Relaxed structures from a DFT study of a single Co adatom at a B step (with a triangular microfacet) of Co(0001)

They can include metastable forms and reference structures, such as a clean host or a free molecule. Learned potentials proposed many of the starting structures, and made any amorphous part.

A clean slab (Co108, net moment 195.4 μB), relaxed in r2SCAN+rVV10 with the first 54 atoms held:
108
Lattice="7.3917 0 0 0 17.5343 0 0 0 24.1" pbc="T T F"
Co 1.232 0.658 2
Co 3.696 0.658 2
Co 6.16 0.658 2
Co 1.232 10.81 2.325
Co 3.696 10.81 2.325
Co 6.16 10.81 2.325
Co 0 2.735 2.488
Co 2.464 2.735 2.488
Co 4.928 2.735 2.488
Co 0 12.887 2.813
Co 2.464 12.887 2.813
Co 4.928 12.887 2.813
Co 1.232 4.813 2.975
Co 3.696 4.813 2.975
Co 6.16 4.813 2.975
Co 1.232 14.965 3.3
Co 3.696 14.965 3.3
Co 6.16 14.965 3.3
Co 0 6.89 3.463
Co 2.464 6.89 3.463
Co 4.928 6.89 3.463
Co 0 17.042 3.788
Co 2.464 17.042 3.788
Co 4.928 17.042 3.788
Co 1.232 8.967 3.95
Co 3.696 8.967 3.95
Co 6.16 8.967 3.95
Co 1.232 1.585 4.276
Co 3.696 1.585 4.276
Co 6.16 1.585 4.276
Co 0 11.045 4.438
Co 2.464 11.045 4.438
Co 4.928 11.045 4.438
Co 0 3.662 4.763
Co 2.464 3.662 4.763
Co 4.928 3.662 4.763
Co 1.232 13.122 4.926
Co 3.696 13.122 4.926
Co 6.16 13.122 4.926
Co 1.232 5.74 5.251
Co 3.696 5.74 5.251
Co 6.16 5.74 5.251
Co 0 15.199 5.413
Co 2.464 15.199 5.413
Co 4.928 15.199 5.413
Co 0 7.817 5.738
Co 2.464 7.817 5.738
Co 4.928 7.817 5.738
Co 1.232 17.277 5.901
Co 3.696 17.277 5.901
Co 6.16 17.277 5.901
Co 1.232 9.894 6.226
Co 3.696 9.894 6.226
Co 6.16 9.894 6.226
Co 0 1.823 6.421
Co 2.464 1.823 6.421
Co 4.928 1.823 6.421
Co 0 11.951 6.73
Co 2.464 11.951 6.73
Co 4.928 11.951 6.73
Co 1.232 3.872 6.925
Co 3.696 3.872 6.925
Co 6.16 3.872 6.925
Co 1.232 14.025 7.241
Co 3.696 14.025 7.241
Co 6.16 14.025 7.241
Co 0 5.944 7.417
Co 2.464 5.944 7.417
Co 4.928 5.944 7.417
Co 0 16.096 7.711
Co 2.464 16.096 7.711
Co 4.928 16.096 7.711
Co 1.232 8.025 7.887
Co 3.696 8.025 7.887
Co 6.16 8.025 7.887
Co 1.232 0.641 8.18
Co 3.696 0.641 8.18
Co 6.16 0.641 8.18
Co 0 10.12 8.375
Co 2.464 10.12 8.375
Co 4.928 10.12 8.375
Co 0 2.729 8.733
Co 2.464 2.729 8.733
Co 4.928 2.729 8.733
Co 1.232 12.226 8.86
Co 3.696 12.226 8.86
Co 6.16 12.226 8.86
Co 1.232 4.801 9.127
Co 3.696 4.801 9.127
Co 6.16 4.801 9.127
Co 0 14.275 9.294
Co 2.464 14.275 9.294
Co 4.928 14.275 9.294
Co 0 6.879 9.603
Co 2.464 6.879 9.603
Co 4.928 6.879 9.603
Co 1.232 16.362 9.741
Co 3.696 16.362 9.741
Co 6.16 16.362 9.741
Co 1.232 8.941 10.083
Co 3.696 8.941 10.083
Co 6.16 8.941 10.083
Co 0 0.897 10.213
Co 2.464 0.897 10.213
Co 4.928 0.897 10.213
Co 0 11.018 10.497
Co 2.464 11.018 10.497
Co 4.928 11.018 10.497

A clean slab (Co108, net moment 183.8 μB), relaxed in RPBE with the first 54 atoms held:
108
Lattice="7.5468 0 0 0 17.9022 0 0 0 24.6056" pbc="T T F"
Co 1.258 0.672 2.042
Co 3.773 0.672 2.042
Co 6.289 0.672 2.042
Co 1.258 11.037 2.374
Co 3.773 11.037 2.374
Co 6.289 11.037 2.374
Co 0 2.793 2.54
Co 2.516 2.793 2.54
Co 5.031 2.793 2.54
Co 0 13.158 2.872
Co 2.516 13.158 2.872
Co 5.031 13.158 2.872
Co 1.258 4.914 3.038
Co 3.773 4.914 3.038
Co 6.289 4.914 3.038
Co 1.258 15.279 3.369
Co 3.773 15.279 3.369
Co 6.289 15.279 3.369
Co 0 7.035 3.535
Co 2.516 7.035 3.535
Co 5.031 7.035 3.535
Co 0 17.4 3.867
Co 2.516 17.4 3.867
Co 5.031 17.4 3.867
Co 1.258 9.155 4.033
Co 3.773 9.155 4.033
Co 6.289 9.155 4.033
Co 1.258 1.618 4.365
Co 3.773 1.618 4.365
Co 6.289 1.618 4.365
Co 0 11.276 4.531
Co 2.516 11.276 4.531
Co 5.031 11.276 4.531
Co 0 3.739 4.863
Co 2.516 3.739 4.863
Co 5.031 3.739 4.863
Co 1.258 13.397 5.029
Co 3.773 13.397 5.029
Co 6.289 13.397 5.029
Co 1.258 5.86 5.361
Co 3.773 5.86 5.361
Co 6.289 5.86 5.361
Co 0 15.518 5.527
Co 2.516 15.518 5.527
Co 5.031 15.518 5.527
Co 0 7.981 5.859
Co 2.516 7.981 5.859
Co 5.031 7.981 5.859
Co 1.258 17.639 6.025
Co 3.773 17.639 6.025
Co 6.289 17.639 6.025
Co 1.258 10.102 6.356
Co 3.773 10.102 6.356
Co 6.289 10.102 6.356
Co 0 1.862 6.542
Co 2.516 1.862 6.542
Co 5.031 1.862 6.542
Co 0 12.213 6.872
Co 2.516 12.213 6.872
Co 5.031 12.213 6.872
Co 1.258 3.955 7.054
Co 3.773 3.955 7.054
Co 6.289 3.955 7.054
Co 1.258 14.333 7.379
Co 3.773 14.333 7.379
Co 6.289 14.333 7.379
Co 0 6.071 7.551
Co 2.516 6.071 7.551
Co 5.031 6.071 7.551
Co 0 16.447 7.863
Co 2.516 16.447 7.863
Co 5.031 16.447 7.863
Co 1.258 8.199 8.029
Co 3.773 8.199 8.029
Co 6.289 8.199 8.029
Co 1.258 0.674 8.337
Co 3.773 0.674 8.337
Co 6.289 0.674 8.337
Co 0 10.333 8.518
Co 2.516 10.333 8.518
Co 5.031 10.333 8.518
Co 0 2.814 8.886
Co 2.516 2.814 8.886
Co 5.031 2.814 8.886
Co 1.258 12.488 9.04
Co 3.773 12.488 9.04
Co 6.289 12.488 9.04
Co 1.258 4.924 9.303
Co 3.773 4.924 9.303
Co 6.289 4.924 9.303
Co 0 14.59 9.472
Co 2.516 14.59 9.472
Co 5.031 14.59 9.472
Co 0 7.043 9.787
Co 2.516 7.043 9.787
Co 5.031 7.043 9.787
Co 1.258 16.706 9.93
Co 3.773 16.706 9.93
Co 6.289 16.706 9.93
Co 1.258 9.148 10.269
Co 3.773 9.148 10.269
Co 6.289 9.148 10.269
Co 0 0.903 10.383
Co 2.516 0.903 10.383
Co 5.031 0.903 10.383
Co 0 11.245 10.698
Co 2.516 11.245 10.698
Co 5.031 11.245 10.698
